Relaxed structures from a DFT study of As on Si's site at the C core of the basal 90° Shockley partial in SiC (P63mc)

They can include metastable forms and reference structures, such as a clean host or a free molecule. Learned potentials proposed many of the starting structures, and made any amorphous part.

The defect in the dipole's cell (AsC448Si447, charge +1), relaxed in r2SCAN:
896
Lattice="19.5527 -20.1928 -1.5565 17.7566 20.1928 1.5522 0 0 12.3107" pbc="T T T"
Si 8.976 -2.414 -0.177
C 8.89 -5.503 -0.064
C 17.579 -17.965 -0.014
Si 19.368 -17.341 -0.009
C 19.455 -15.449 -0.01
Si 15.938 -14.795 -0.011
Si 21.241 -14.821 -0.011
C 15.97 -12.905 -0.011
C 21.283 -12.92 -0.013
Si 14.205 -12.276 -0.012
Si 19.511 -12.287 -0.012
Si 24.851 -12.306 -0.019
C 14.205 -10.401 -0.013
C 19.521 -10.395 -0.011
C 24.865 -10.397 -0.014
Si 12.43 -9.792 -0.014
Si 17.742 -9.765 -0.011
Si 23.083 -9.754 -0.012
Si 28.433 -9.758 -0.015
C 12.412 -7.917 -0.019
C 17.721 -7.872 -0.011
C 23.076 -7.844 -0.009
C 28.442 -7.831 -0.009
Si 8.883 -7.357 -0.036
Si 14.173 -7.285 -0.012
Si 19.49 -7.24 -0.009
Si 24.858 -7.197 -0.008
Si 30.234 -7.204 -0.017
C 14.131 -5.406 -0.009
C 19.436 -5.35 -0.008
C 24.829 -5.285 -0.003
C 30.261 -5.288 -0.021
Si 10.648 -4.894 -0.019
Si 5.405 -4.82 -0.02
Si 15.877 -4.75 -0.007
Si 21.202 -4.706 -0.009
Si 32.081 -4.689 -0.011
Si 26.619 -4.617 0.031
C 10.656 -3.057 -0.01
C 5.489 -2.928 -0.018
C 15.775 -2.857 0
C 21.086 -2.811 -0.011
C 32.164 -2.783 -0.016
Si 13.993 -2.256 0.003
Si 3.785 -2.242 0.011
Si 19.267 -2.198 -0.006
Si 24.642 -2.115 0.012
Si 30.375 -2.107 -0.029
C 13.787 -0.367 0.027
C 19.056 -0.312 -0.003
C 36.012 -0.303 -0.006
C 26.564 -2.684 0.092
C 4.058 -0.346 0.068
Si 12.004 0.232 0.075
Si 5.919 0.252 0.145
Si 27.169 0.537 0.371
Si 9.412 0.22 1.232
C 8.07 -3.029 1.363
Si 25.078 0.535 1.404
C 8.969 2.1 1.417
C 20.231 -17.98 1.533
Si 22.036 -17.36 1.537
C 22.119 -15.465 1.529
C 16.806 -15.432 1.527
Si 18.583 -14.807 1.527
Si 23.916 -14.847 1.523
C 13.326 -12.882 1.528
C 18.623 -12.912 1.527
C 23.953 -12.938 1.522
Si 16.856 -12.281 1.526
Si 22.177 -12.293 1.526
C 11.549 -10.41 1.526
C 16.86 -10.398 1.526
C 22.191 -10.394 1.527
C 27.54 -10.407 1.523
Si 9.773 -9.81 1.523
Si 15.085 -9.777 1.527
Si 20.408 -9.761 1.528
Si 25.76 -9.752 1.525
C 9.765 -7.943 1.51
C 15.063 -7.893 1.525
C 20.391 -7.861 1.529
C 25.762 -7.831 1.53
Si 11.531 -7.329 1.526
Si 16.825 -7.257 1.529
Si 22.167 -7.224 1.53
Si 27.549 -7.186 1.535
C 6.256 -5.457 1.516
C 11.51 -5.465 1.529
C 16.773 -5.371 1.531
C 22.118 -5.33 1.531
C 27.557 -5.267 1.547
Si 8.028 -4.884 1.458
Si 13.244 -4.79 1.529
Si 18.528 -4.726 1.532
Si 23.892 -4.675 1.534
Si 29.384 -4.655 1.533
C 2.889 -2.871 1.541
C 13.169 -2.896 1.541
C 18.413 -2.833 1.534
C 23.775 -2.781 1.536
C 29.455 -2.758 1.533
Si 6.37 -2.361 1.528
Si 11.401 -2.315 1.529
Si 16.613 -2.217 1.541
Si 21.939 -2.175 1.533
Si 33.117 -2.173 1.527
C 1.346 -0.317 1.55
C 21.692 -0.292 1.53
C 33.361 -0.281 1.5
Si 19.894 0.328 1.54
Si 35.161 0.337 1.524
Si 29.926 0.395 1.524
C 19.725 2.221 1.542
Si 5.175 2.803 1.55
Si 10.759 2.766 1.519
Si 16.158 2.823 1.546
Si 21.47 2.865 1.54
Si 31.857 2.894 1.544
C 5.248 4.699 1.536
C 10.688 4.663 1.532
C 16.068 4.713 1.543
C 21.396 4.75 1.545
C 31.921 4.78 1.543
Si 7.053 5.316 1.514
Si 12.473 5.32 1.541
Si 17.84 5.356 1.543
Si 28.426 5.457 1.548
C 7.077 7.232 1.528
C 12.444 7.228 1.541
C 17.798 7.251 1.543
C 23.118 7.283 1.547
C 28.426 7.322 1.542
Si 10.656 7.858 1.539
Si 16.014 7.871 1.543
Si 21.342 7.886 1.544
Si 26.651 7.914 1.548
C 10.658 9.773 1.542
C 16.007 9.765 1.544
C 21.328 9.765 1.542
C 26.644 9.777 1.538
Si 14.23 10.403 1.544
Si 19.557 10.395 1.543
Si 24.867 10.381 1.54
C 14.251 12.309 1.547
C 19.571 12.287 1.544
C 24.866 12.251 1.535
Si 16.04 12.93 1.546
Si 21.346 12.895 1.542
C 16.096 14.824 1.549
C 21.388 14.78 1.542
Si 17.89 15.449 1.549
Si 27.661 -2.092 1.607
C 11.155 -0.421 1.59
C 16.392 -0.331 1.558
Si 3.149 0.304 1.569
Si 14.576 0.285 1.584
C 3.353 2.194 1.551
C 14.384 2.178 1.551
C 30.083 2.288 1.558
C 24.91 2.386 1.551
Si 26.662 2.991 1.602
C 26.665 4.847 1.573
Si 23.147 5.403 1.551
C 18.005 17.346 1.555
Si 16.255 17.994 1.552
C 28.156 -0.239 1.737
C 6.746 -0.523 1.759
C 8.275 -0.529 2.473
Si 8.81 -2.361 2.907
Si 8.883 -7.344 3.045
C 8.879 -5.481 3.019
Si 10.619 -4.836 3.049
Si 24.682 -2.119 3.044
C 24.409 -0.237 3.001
C 30.82 -0.249 3.015
Si 22.554 0.36 3.049
Si 7.937 2.726 2.981
C 7.954 4.644 3.028
C 17.575 -17.964 3.065
Si 19.364 -17.34 3.069
C 19.452 -15.448 3.067
Si 15.949 -14.782 3.067
Si 21.238 -14.82 3.066
C 15.977 -12.897 3.067
C 21.282 -12.92 3.064
Si 14.208 -12.278 3.068
Si 19.51 -12.287 3.066
Si 24.854 -12.308 3.058
C 14.207 -10.404 3.066
C 19.52 -10.395 3.067
C 24.867 -10.398 3.064
Si 12.432 -9.797 3.064
Si 17.741 -9.767 3.067
Si 23.084 -9.754 3.066
Si 28.433 -9.757 3.065
C 12.419 -7.927 3.059
C 17.72 -7.874 3.067
C 23.076 -7.845 3.068
C 28.442 -7.83 3.074
Si 14.174 -7.286 3.063
Si 19.489 -7.241 3.068
Si 24.858 -7.198 3.068
Si 30.235 -7.204 3.076
C 14.134 -5.407 3.064
C 19.435 -5.352 3.071
C 24.832 -5.289 3.069
C 30.263 -5.288 3.084
Si 5.407 -4.822 3.065
Si 15.876 -4.747 3.07
Si 21.2 -4.708 3.07
Si 32.087 -4.696 3.074
Si 26.622 -4.62 3.076
C 5.495 -2.941 3.072
C 10.575 -2.937 3.056
C 15.771 -2.853 3.078
C 21.08 -2.815 3.071
C 32.183 -2.802 3.078
C 26.572 -2.688 3.079
Si 3.782 -2.249 3.08
Si 13.983 -2.249 3.085
Si 19.264 -2.199 3.074
Si 30.412 -2.111 3.07
C 13.699 -0.366 3.139
C 3.973 -0.35 3.109
C 19.046 -0.315 3.073
C 36.002 -0.302 3.074
Si 5.762 0.242 3.149
Si 0.502 0.322 3.093
Si 17.249 0.311 3.086
Si 32.563 0.361 3.052
C 6.067 2.132 3.069
C 11.662 2.12 3.087
C 17.07 2.204 3.082
C 22.354 2.247 3.081
C 32.71 2.255 3.076
C 27.526 2.377 3.148
Si 13.457 2.785 3.091
Si 18.827 2.844 3.079
Si 24.071 2.929 3.101
Si 34.484 2.871 3.076
Si 29.276 2.999 3.093
C 13.377 4.682 3.081
C 18.741 4.73 3.081
C 24.03 4.801 3.101
C 29.3 4.851 3.083
Si 9.759 5.284 3.067
Si 15.16 5.337 3.083
Si 20.501 5.374 3.082
Si 25.783 5.444 3.107
Si 31.07 5.436 3.082
C 9.758 7.21 3.075
C 15.122 7.239 3.082
C 20.463 7.262 3.082
C 25.769 7.311 3.091
Si 7.978 7.867 3.071
Si 13.334 7.863 3.082
Si 18.684 7.878 3.082
Si 23.994 7.902 3.086
Si 29.31 7.917 3.082
C 13.332 9.768 3.083
C 18.672 9.765 3.082
C 23.983 9.77 3.079
Si 11.554 10.421 3.082
Si 16.899 10.399 3.083
Si 22.211 10.388 3.081
C 11.569 12.344 3.085
C 16.919 12.298 3.084
C 22.216 12.27 3.08
Si 18.699 12.917 3.084
Si 23.989 12.864 3.074
Si 13.366 12.952 3.084
C 18.753 14.808 3.086
C 13.412 14.852 3.085
Si 20.536 15.425 3.085
Si 15.221 15.467 3.087
C 15.329 17.366 3.088
Si 18.909 17.979 3.094
Si 11.826 0.221 3.189
Si 27.875 0.564 3.443
Si 8.337 0.216 4.295
C 8.056 -3.008 4.493
Si 29.97 0.54 4.473
C 8.795 2.081 4.506
C 20.23 -17.978 4.607
Si 22.033 -17.356 4.609
C 22.118 -15.463 4.603
C 16.804 -15.434 4.606
Si 18.582 -14.809 4.607
Si 23.915 -14.845 4.596
C 13.323 -12.889 4.607
C 18.623 -12.913 4.606
C 23.953 -12.937 4.597
Si 16.856 -12.281 4.607
Si 22.176 -12.293 4.602
C 11.55 -10.411 4.603
C 16.86 -10.397 4.606
C 22.191 -10.393 4.604
C 27.539 -10.408 4.6
Si 9.774 -9.811 4.598
Si 15.084 -9.775 4.605
Si 20.408 -9.76 4.605
Si 25.76 -9.751 4.603
C 9.766 -7.946 4.583
C 15.062 -7.891 4.604
C 20.393 -7.859 4.607
C 25.761 -7.829 4.608
Si 11.53 -7.326 4.588
Si 16.825 -7.257 4.606
Si 22.17 -7.222 4.607
Si 27.544 -7.177 4.613
C 6.257 -5.463 4.596
C 11.508 -5.459 4.581
C 16.772 -5.371 4.609
C 22.125 -5.325 4.608
C 27.534 -5.243 4.626
Si 8.02 -4.873 4.554
Si 13.25 -4.801 4.603
Si 18.527 -4.726 4.61
Si 23.903 -4.668 4.607
Si 29.339 -4.604 4.609
C 2.89 -2.866 4.62
C 13.183 -2.919 4.613
C 18.411 -2.833 4.613
C 23.809 -2.766 4.599
C 29.337 -2.63 4.605
Si 11.419 -2.367 4.625
Si 6.375 -2.302 4.607
Si 16.613 -2.218 4.617
Si 21.95 -2.172 4.603
Si 33.127 -2.174 4.609
C 1.36 -0.317 4.641
C 16.405 -0.331 4.624
C 21.693 -0.293 4.58
C 33.361 -0.282 4.606
Si 14.598 0.287 4.64
Si 19.893 0.328 4.602
Si 35.158 0.338 4.617
Si 25.118 0.387 4.6
C 3.367 2.189 4.634
C 14.397 2.18 4.624
C 19.72 2.22 4.617
C 24.958 2.285 4.633
C 30.141 2.391 4.621
Si 10.685 2.689 4.6
Si 5.196 2.787 4.628
Si 16.164 2.825 4.621
Si 21.463 2.865 4.617
Si 31.891 2.937 4.617
C 10.655 4.62 4.611
C 5.255 4.689 4.616
C 16.072 4.714 4.62
C 21.393 4.751 4.621
C 26.662 4.834 4.649
C 31.941 4.809 4.619
Si 7.061 5.299 4.59
Si 12.454 5.299 4.617
Si 17.842 5.357 4.62
Si 23.141 5.416 4.627
Si 28.426 5.447 4.631
C 7.08 7.223 4.605
C 12.436 7.216 4.618
C 17.799 7.252 4.621
C 23.114 7.291 4.624
C 28.426 7.316 4.623
Si 10.653 7.858 4.615
Si 16.015 7.871 4.62
Si 21.339 7.889 4.622
Si 26.651 7.913 4.626
C 10.658 9.774 4.619
C 16.007 9.766 4.621
C 21.327 9.767 4.62
C 26.643 9.774 4.615
Si 14.23 10.406 4.621
Si 19.557 10.396 4.621
Si 24.868 10.382 4.617
C 14.251 12.312 4.623
C 19.571 12.286 4.622
C 24.867 12.254 4.611
Si 16.04 12.931 4.623
Si 21.345 12.895 4.62
C 16.095 14.825 4.625
C 21.388 14.779 4.621
Si 17.89 15.45 4.626
C 18.004 17.349 4.632
Si 16.252 17.995 4.629
Si 27.379 -2.064 4.674
C 6.595 -0.404 4.688
Si 3.175 0.299 4.665
Si 26.668 2.973 4.676
C 11.027 -0.536 4.836
C 26.894 -0.232 4.799
C 9.486 -0.555 5.507
Si 8.976 -2.393 5.964
C 17.579 -17.965 6.141
Si 19.368 -17.341 6.146
C 19.455 -15.449 6.145
Si 15.938 -14.795 6.144
Si 21.241 -14.821 6.144
C 15.97 -12.905 6.144
C 21.283 -12.92 6.142
Si 14.206 -12.276 6.144
Si 19.511 -12.287 6.144
Si 24.851 -12.305 6.136
C 14.205 -10.402 6.143
C 19.521 -10.395 6.144
C 24.865 -10.397 6.141
Si 12.43 -9.792 6.141
Si 17.742 -9.765 6.144
Si 23.083 -9.753 6.143
Si 28.433 -9.758 6.14
C 12.412 -7.917 6.136
C 17.721 -7.872 6.145
C 23.076 -7.844 6.146
C 28.442 -7.831 6.147
Si 8.883 -7.359 6.119
Si 14.172 -7.285 6.143
Si 19.49 -7.24 6.146
Si 24.858 -7.197 6.147
Si 30.234 -7.204 6.139
C 8.89 -5.507 6.09
C 14.131 -5.406 6.146
C 19.436 -5.35 6.147
C 30.261 -5.288 6.135
Si 10.646 -4.892 6.135
Si 5.405 -4.817 6.132
Si 15.876 -4.749 6.148
Si 21.202 -4.706 6.146
Si 32.081 -4.689 6.144
C 10.653 -3.058 6.145
C 5.488 -2.927 6.135
C 21.086 -2.811 6.144
C 32.164 -2.783 6.139
Si 19.267 -2.198 6.15
Si 30.375 -2.107 6.127
C 24.233 -0.261 6.104
C 36.011 -0.304 6.149
C 30.643 -0.216 6.079
Si 22.49 0.351 6.129
Si 32.496 0.371 6.124
C 11.687 2.12 6.144
Si 7.948 2.726 6.089
C 7.958 4.645 6.127
Si 9.76 5.287 6.144
Si 7.978 7.867 6.146
C 24.829 -5.285 6.152
Si 26.619 -4.617 6.186
C 15.774 -2.857 6.156
C 26.564 -2.684 6.247
Si 13.992 -2.256 6.158
Si 3.785 -2.24 6.164
Si 24.642 -2.115 6.167
C 13.786 -0.367 6.183
C 4.054 -0.346 6.226
C 19.055 -0.312 6.153
Si 11.998 0.228 6.225
Si 0.496 0.323 6.166
Si 17.243 0.311 6.166
C 6.097 2.141 6.184
C 17.068 2.204 6.162
C 22.345 2.246 6.152
C 32.699 2.257 6.155
C 27.514 2.354 6.227
Si 13.468 2.796 6.154
Si 18.827 2.841 6.159
Si 24.065 2.934 6.155
Si 29.268 2.947 6.176
Si 34.48 2.868 6.158
C 13.382 4.688 6.156
C 18.741 4.729 6.159
C 24.027 4.803 6.159
C 29.293 4.82 6.168
Si 15.162 5.34 6.157
Si 20.501 5.372 6.161
Si 25.782 5.442 6.181
Si 31.063 5.425 6.16
C 9.759 7.211 6.153
C 15.124 7.24 6.158
C 20.463 7.262 6.161
C 25.769 7.31 6.167
Si 13.335 7.861 6.156
Si 18.683 7.878 6.16
Si 23.994 7.902 6.163
Si 29.31 7.918 6.159
C 13.334 9.765 6.158
C 18.672 9.765 6.16
C 23.983 9.77 6.157
Si 11.556 10.416 6.159
Si 16.898 10.399 6.16
Si 22.211 10.388 6.158
C 11.574 12.332 6.163
C 16.918 12.298 6.162
C 22.217 12.269 6.157
Si 13.369 12.949 6.164
Si 18.699 12.917 6.161
Si 23.99 12.862 6.152
C 13.418 14.848 6.167
C 18.753 14.809 6.163
Si 20.537 15.428 6.162
Si 15.224 15.466 6.166
C 15.335 17.364 6.169
Si 18.911 17.979 6.174
Si 5.923 0.247 6.269
Si 27.169 0.537 6.526
Si 9.421 0.213 7.331
C 8.067 -3.035 7.509
Si 8.028 -4.889 7.607
Si 25.078 0.535 7.559
C 8.965 2.091 7.576
C 20.231 -17.98 7.688
Si 22.035 -17.359 7.691
C 22.119 -15.465 7.685
C 16.806 -15.432 7.682
Si 18.583 -14.807 7.682
Si 23.916 -14.846 7.677
C 13.326 -12.882 7.683
C 18.623 -12.912 7.682
C 23.953 -12.938 7.677
Si 16.856 -12.281 7.682
Si 22.177 -12.293 7.681
C 11.549 -10.41 7.681
C 16.86 -10.398 7.682
C 22.191 -10.394 7.682
C 27.54 -10.407 7.678
Si 9.773 -9.81 7.678
Si 15.085 -9.777 7.682
Si 20.408 -9.761 7.683
Si 25.76 -9.752 7.68
C 9.765 -7.943 7.666
C 15.063 -7.893 7.68
C 20.391 -7.861 7.685
C 25.762 -7.831 7.685
Si 11.531 -7.329 7.68
Si 16.825 -7.257 7.684
Si 22.167 -7.224 7.685
Si 27.549 -7.186 7.69
C 6.255 -5.458 7.669
C 11.51 -5.466 7.683
C 16.773 -5.371 7.687
C 22.118 -5.33 7.687
C 27.557 -5.267 7.702
Si 13.245 -4.79 7.684
Si 18.528 -4.726 7.687
Si 23.892 -4.675 7.689
Si 29.384 -4.655 7.688
C 2.887 -2.872 7.695
C 13.168 -2.897 7.696
C 18.413 -2.833 7.689
C 23.775 -2.781 7.691
C 29.455 -2.758 7.688
Si 6.364 -2.372 7.679
Si 11.4 -2.315 7.677
Si 16.613 -2.217 7.696
Si 21.939 -2.175 7.688
Si 33.116 -2.173 7.682
C 11.153 -0.422 7.749
C 1.343 -0.317 7.705
C 16.392 -0.331 7.714
C 21.692 -0.292 7.686
C 33.361 -0.28 7.656
Si 3.143 0.304 7.718
Si 14.575 0.285 7.737
Si 19.894 0.328 7.695
Si 35.16 0.337 7.679
Si 29.926 0.395 7.679
C 3.352 2.194 7.706
C 14.383 2.178 7.705
C 19.725 2.221 7.697
C 30.083 2.288 7.714
C 24.91 2.386 7.707
Si 5.174 2.803 7.695
Si 10.757 2.763 7.672
Si 16.158 2.823 7.701
Si 21.47 2.865 7.695
Si 31.857 2.894 7.699
C 5.247 4.699 7.691
C 10.687 4.66 7.687
C 16.068 4.713 7.698
C 21.396 4.75 7.7
C 26.665 4.847 7.729
C 31.921 4.78 7.698
Si 7.052 5.317 7.66
Si 12.472 5.319 7.694
Si 17.84 5.356 7.698
Si 23.147 5.403 7.706
Si 28.426 5.457 7.703
C 7.077 7.233 7.682
C 12.444 7.227 7.696
C 17.798 7.251 7.698
C 23.118 7.283 7.702
C 28.426 7.322 7.698
Si 10.656 7.858 7.693
Si 16.014 7.871 7.698
Si 21.342 7.886 7.699
Si 26.651 7.914 7.703
C 10.658 9.773 7.697
C 16.007 9.765 7.699
C 21.328 9.765 7.697
C 26.644 9.776 7.693
Si 14.23 10.403 7.699
Si 19.557 10.395 7.698
Si 24.867 10.38 7.695
C 24.866 12.25 7.689
C 14.251 12.309 7.702
C 19.571 12.287 7.699
Si 16.04 12.93 7.702
Si 21.346 12.896 7.696
C 16.096 14.824 7.704
C 21.388 14.78 7.697
Si 17.89 15.449 7.704
C 18.005 17.346 7.71
Si 16.255 17.994 7.707
Si 27.661 -2.092 7.763
Si 26.662 2.991 7.757
C 6.744 -0.532 7.92
C 28.156 -0.239 7.893
C 8.26 -0.571 8.564
Si 8.813 -2.398 9.05
Si 7.926 2.749 9.108
C 17.575 -17.964 9.221
Si 19.364 -17.34 9.224
C 19.452 -15.448 9.222
Si 15.949 -14.782 9.222
Si 21.238 -14.82 9.222
C 15.977 -12.897 9.222
C 21.282 -12.92 9.22
Si 14.208 -12.278 9.223
Si 19.509 -12.287 9.222
Si 24.853 -12.307 9.214
C 14.207 -10.404 9.222
C 19.52 -10.395 9.222
C 24.867 -10.398 9.219
Si 12.432 -9.797 9.219
Si 17.741 -9.767 9.222
Si 23.083 -9.754 9.221
Si 28.433 -9.757 9.22
C 12.418 -7.927 9.214
C 17.72 -7.874 9.223
C 23.076 -7.844 9.223
C 28.442 -7.83 9.229
Si 8.883 -7.345 9.2
Si 14.175 -7.286 9.218
Si 19.489 -7.241 9.224
Si 24.858 -7.198 9.224
Si 30.235 -7.204 9.231
C 8.879 -5.479 9.174
C 14.134 -5.407 9.219
C 19.435 -5.352 9.226
C 24.832 -5.289 9.225
C 30.263 -5.288 9.239
Si 5.405 -4.828 9.218
Si 10.622 -4.841 9.203
Si 15.876 -4.748 9.225
Si 21.2 -4.708 9.225
Si 32.088 -4.696 9.23
Si 26.622 -4.62 9.231
C 5.491 -2.946 9.226
C 10.578 -2.941 9.209
C 15.771 -2.853 9.233
C 21.08 -2.815 9.226
C 32.183 -2.802 9.234
C 26.572 -2.688 9.234
Si 3.777 -2.254 9.234
Si 13.984 -2.25 9.239
Si 19.265 -2.199 9.229
Si 24.682 -2.119 9.2
Si 30.412 -2.111 9.225
C 19.046 -0.315 9.228
C 36.001 -0.302 9.23
C 24.409 -0.237 9.156
C 30.82 -0.249 9.17
Si 0.501 0.322 9.248
Si 17.249 0.311 9.241
Si 22.554 0.36 9.204
Si 32.563 0.361 9.207
C 6.066 2.132 9.222
C 11.666 2.119 9.242
C 17.071 2.204 9.237
C 22.354 2.247 9.236
C 32.71 2.255 9.232
Si 13.463 2.786 9.245
Si 18.827 2.844 9.234
Si 34.484 2.871 9.232
Si 29.276 2.999 9.248
C 7.953 4.651 9.181
C 13.378 4.682 9.236
C 18.741 4.73 9.236
C 29.3 4.851 9.238
Si 9.761 5.287 9.218
Si 15.161 5.337 9.237
Si 20.501 5.374 9.238
Si 31.07 5.436 9.237
C 9.758 7.21 9.231
C 15.122 7.239 9.237
C 20.463 7.262 9.238
C 25.769 7.311 9.246
Si 7.978 7.868 9.225
Si 13.335 7.863 9.237
Si 18.684 7.878 9.237
Si 23.994 7.902 9.241
Si 29.31 7.917 9.237
C 13.332 9.768 9.238
C 18.672 9.765 9.237
C 23.983 9.77 9.235
Si 11.554 10.421 9.237
Si 16.898 10.399 9.238
Si 22.21 10.388 9.236
C 11.569 12.344 9.24
C 16.918 12.297 9.24
C 22.216 12.27 9.235
Si 18.698 12.917 9.239
Si 23.989 12.863 9.228
Si 13.366 12.952 9.239
C 18.753 14.807 9.241
C 13.412 14.852 9.241
Si 20.536 15.424 9.238
Si 15.221 15.467 9.242
C 15.329 17.366 9.244
Si 18.908 17.978 9.249
C 3.966 -0.353 9.263
C 13.7 -0.366 9.296
Si 5.736 0.25 9.283
Si 11.833 0.22 9.338
C 27.526 2.377 9.304
Si 24.071 2.929 9.256
C 24.03 4.801 9.256
Si 25.783 5.444 9.262
Si 27.875 0.564 9.598
As 8.344 0.224 10.438
C 8.058 -3.002 10.65
Si 29.97 0.54 10.628
C 9.766 -7.945 10.739
Si 11.53 -7.327 10.744
C 11.509 -5.459 10.737
Si 8.021 -4.878 10.711
C 21.693 -0.293 10.735
C 8.792 2.137 10.661
Si 7.059 5.303 10.745
C 20.231 -17.978 10.762
Si 22.033 -17.356 10.767
C 22.119 -15.463 10.759
C 16.804 -15.434 10.761
Si 18.582 -14.808 10.762
Si 23.915 -14.845 10.753
C 13.322 -12.889 10.762
C 18.623 -12.913 10.761
C 23.953 -12.937 10.753
Si 16.856 -12.281 10.762
Si 22.176 -12.293 10.758
C 11.55 -10.41 10.758
C 16.86 -10.397 10.762
C 22.191 -10.393 10.76
C 27.539 -10.408 10.755
Si 9.773 -9.811 10.753
Si 15.084 -9.775 10.76
Si 20.408 -9.76 10.761
Si 25.76 -9.751 10.759
C 15.062 -7.891 10.759
C 20.393 -7.859 10.762
C 25.761 -7.829 10.763
Si 16.825 -7.257 10.761
Si 22.17 -7.222 10.762
Si 27.544 -7.177 10.769
C 6.257 -5.462 10.752
C 16.772 -5.371 10.764
C 22.125 -5.325 10.764
C 27.534 -5.243 10.781
Si 13.252 -4.802 10.758
Si 18.527 -4.726 10.765
Si 23.903 -4.668 10.762
Si 29.339 -4.604 10.765
C 2.89 -2.866 10.776
C 13.185 -2.919 10.768
C 18.411 -2.833 10.768
C 23.809 -2.766 10.754
C 29.337 -2.63 10.761
Si 11.423 -2.374 10.779
Si 6.366 -2.329 10.762
Si 16.614 -2.218 10.772
Si 21.95 -2.172 10.758
Si 33.127 -2.174 10.764
Si 27.379 -2.064 10.829
C 6.558 -0.406 10.842
C 1.36 -0.317 10.796
C 16.406 -0.331 10.779
C 33.361 -0.282 10.762
Si 3.172 0.3 10.822
Si 14.601 0.287 10.796
Si 19.893 0.328 10.757
Si 35.158 0.338 10.772
Si 25.118 0.387 10.755
C 3.367 2.189 10.79
C 14.4 2.18 10.779
C 19.72 2.22 10.772
C 24.958 2.285 10.788
C 30.141 2.391 10.777
Si 10.719 2.702 10.758
Si 5.194 2.789 10.784
Si 16.166 2.826 10.776
Si 21.463 2.865 10.773
Si 31.891 2.937 10.773
Si 26.668 2.973 10.831
C 10.654 4.623 10.766
C 5.255 4.689 10.771
C 16.073 4.714 10.775
C 21.393 4.751 10.776
C 26.662 4.834 10.804
C 31.94 4.809 10.774
Si 12.459 5.302 10.772
Si 17.842 5.357 10.775
Si 23.141 5.416 10.782
Si 28.426 5.447 10.786
C 7.08 7.224 10.76
C 12.436 7.217 10.773
C 17.799 7.252 10.776
C 23.114 7.291 10.779
C 28.426 7.316 10.778
Si 10.654 7.859 10.77
Si 16.015 7.872 10.775
Si 21.339 7.889 10.777
Si 26.651 7.913 10.782
C 10.658 9.774 10.774
C 16.007 9.766 10.776
C 21.327 9.767 10.775
C 26.643 9.774 10.771
Si 14.23 10.406 10.776
Si 19.556 10.395 10.776
Si 24.868 10.382 10.772
C 14.251 12.312 10.778
C 19.57 12.286 10.777
C 24.867 12.255 10.767
Si 16.04 12.93 10.778
Si 21.344 12.894 10.775
C 16.095 14.825 10.78
C 21.387 14.777 10.776
Si 17.89 15.45 10.781
C 18.004 17.349 10.787
Si 16.251 17.995 10.785
C 11.033 -0.538 10.995
C 26.894 -0.232 10.954
C 9.524 -0.567 11.681
C 30.643 -0.216 12.235
C 24.233 -0.261 12.259
Si 0.497 0.324 12.323
Si 17.244 0.311 12.321
Si 22.49 0.351 12.285
Si 32.496 0.371 12.28
C 6.099 2.142 12.341
C 11.693 2.122 12.3
C 17.069 2.204 12.318
C 22.345 2.246 12.307
C 32.699 2.257 12.31
Si 7.938 2.745 12.274
Si 13.475 2.798 12.31
Si 18.827 2.841 12.314
Si 24.065 2.934 12.31
Si 29.268 2.947 12.331
Si 34.48 2.868 12.313
C 7.957 4.652 12.283
C 13.383 4.689 12.312
C 18.741 4.729 12.315
C 24.027 4.803 12.314
C 29.293 4.82 12.324
Si 9.761 5.29 12.303
Si 15.164 5.341 12.312
Si 20.502 5.372 12.316
Si 25.782 5.442 12.336
Si 31.063 5.425 12.315
C 9.759 7.212 12.308
C 15.124 7.241 12.313
C 20.463 7.262 12.316
C 25.769 7.31 12.322
Si 7.978 7.868 12.303
Si 13.336 7.862 12.312
Si 18.683 7.878 12.315
Si 23.994 7.902 12.318
Si 29.31 7.919 12.315
C 13.334 9.766 12.313
C 18.672 9.765 12.315
C 23.983 9.77 12.312
Si 11.556 10.416 12.314
Si 16.898 10.399 12.316
Si 22.211 10.388 12.314
C 11.574 12.332 12.318
C 16.918 12.298 12.317
C 22.217 12.27 12.313
Si 13.369 12.949 12.319
Si 18.698 12.917 12.317
Si 23.99 12.861 12.308
C 13.418 14.848 12.323
C 18.753 14.809 12.319
Si 20.536 15.427 12.318
Si 15.224 15.466 12.321
C 15.335 17.364 12.324
Si 18.91 17.979 12.33
C 27.514 2.354 12.382
